Relaxed structures: Na2CuCl3

In Na2CuCl3, every Na atom was replaced by Li, K or Rb. Each began in the structure of Na2CuCl3, and the atoms and the lattice relaxed within its symmetry.

Na2CuCl3 (I4/mmm), relaxed in r2SCAN (VASP):
{"group": "I4/mmm", "cell": {"a": 3.868, "c": 15.866}, "sites": [["Cl", "2b", 0, 0, 0.5], ["Cl", "4e", 0, 0, 0.157], ["Cu", "2a", 0, 0, 0], ["Na", "4e", 0, 0, 0.3353]]}

Na2CuCl3 (I4/mmm), relaxed in SCAN (GPAW):
{"group": "I4/mmm", "cell": {"a": 3.865, "c": 15.839}, "sites": [["Cl", "2b", 0, 0, 0.5], ["Cl", "4e", 0, 0, 0.157], ["Cu", "2a", 0, 0, 0], ["Na", "4e", 0, 0, 0.3346]]}

Li2CuCl3 (I4/mmm), unstable to distortion according to a learned potential, relaxed in PBEsol (VASP):
{"group": "I4/mmm", "cell": {"a": 3.561, "c": 15.145}, "sites": [["Cl", "2b", 0, 0, 0.5], ["Cl", "4e", 0, 0, 0.1655], ["Cu", "2a", 0, 0, 0], ["Li", "4e", 0, 0, 0.3348]]}

Li2CuCl3 (I4/mmm), unstable to distortion according to a learned potential, relaxed in r2SCAN (VASP):
{"group": "I4/mmm", "cell": {"a": 3.588, "c": 15.346}, "sites": [["Cl", "2b", 0, 0, 0.5], ["Cl", "4e", 0, 0, 0.1668], ["Cu", "2a", 0, 0, 0], ["Li", "4e", 0, 0, 0.3336]]}

Li2CuCl3 (I4/mmm), unstable to distortion according to a learned potential, relaxed in SCAN (GPAW):
{"group": "I4/mmm", "cell": {"a": 3.603, "c": 15.339}, "sites": [["Cl", "2b", 0, 0, 0.5], ["Cl", "4e", 0, 0, 0.1663], ["Cu", "2a", 0, 0, 0], ["Li", "4e", 0, 0, 0.3344]]}

K2CuCl3 (I4/mmm), unstable to distortion according to a learned potential, relaxed in HSE06 (VASP):
{"group": "I4/mmm", "cell": {"a": 4.454, "c": 16.734}, "sites": [["Cl", "2b", 0, 0, 0.5], ["Cl", "4e", 0, 0, 0.1398], ["Cu", "2a", 0, 0, 0], ["K", "4e", 0, 0, 0.3336]]}

K2CuCl3 (I4/mmm), unstable to distortion according to a learned potential, relaxed in PBEsol (VASP):
{"group": "I4/mmm", "cell": {"a": 4.337, "c": 16.436}, "sites": [["Cl", "2b", 0, 0, 0.5], ["Cl", "4e", 0, 0, 0.1376], ["Cu", "2a", 0, 0, 0], ["K", "4e", 0, 0, 0.3328]]}

K2CuCl3 (I4/mmm), unstable to distortion according to a learned potential, relaxed in r2SCAN (VASP):
{"group": "I4/mmm", "cell": {"a": 4.366, "c": 16.618}, "sites": [["Cl", "2b", 0, 0, 0.5], ["Cl", "4e", 0, 0, 0.139], ["Cu", "2a", 0, 0, 0], ["K", "4e", 0, 0, 0.3324]]}

K2CuCl3 (I4/mmm), unstable to distortion according to a learned potential, relaxed in SCAN (GPAW):
{"group": "I4/mmm", "cell": {"a": 4.325, "c": 16.541}, "sites": [["Cl", "2b", 0, 0, 0.5], ["Cl", "4e", 0, 0, 0.1402], ["Cu", "2a", 0, 0, 0], ["K", "4e", 0, 0, 0.3321]]}

Rb2CuCl3 (I4/mmm), unstable to distortion according to a learned potential, relaxed in PBEsol (VASP):
{"group": "I4/mmm", "cell": {"a": 4.547, "c": 16.926}, "sites": [["Cl", "2b", 0, 0, 0.5], ["Cl", "4e", 0, 0, 0.131], ["Cu", "2a", 0, 0, 0], ["Rb", "4e", 0, 0, 0.3322]]}

Rb2CuCl3 (I4/mmm), unstable to distortion according to a learned potential, relaxed in r2SCAN (VASP):
{"group": "I4/mmm", "cell": {"a": 4.592, "c": 17.106}, "sites": [["Cl", "2b", 0, 0, 0.5], ["Cl", "4e", 0, 0, 0.1318], ["Cu", "2a", 0, 0, 0], ["Rb", "4e", 0, 0, 0.3315]]}

Rb2CuCl3 (I4/mmm), unstable to distortion according to a learned potential, relaxed in SCAN (GPAW):
{"group": "I4/mmm", "cell": {"a": 4.551, "c": 17.049}, "sites": [["Cl", "2b", 0, 0, 0.5], ["Cl", "4e", 0, 0, 0.1324], ["Cu", "2a", 0, 0, 0], ["Rb", "4e", 0, 0, 0.331]]}
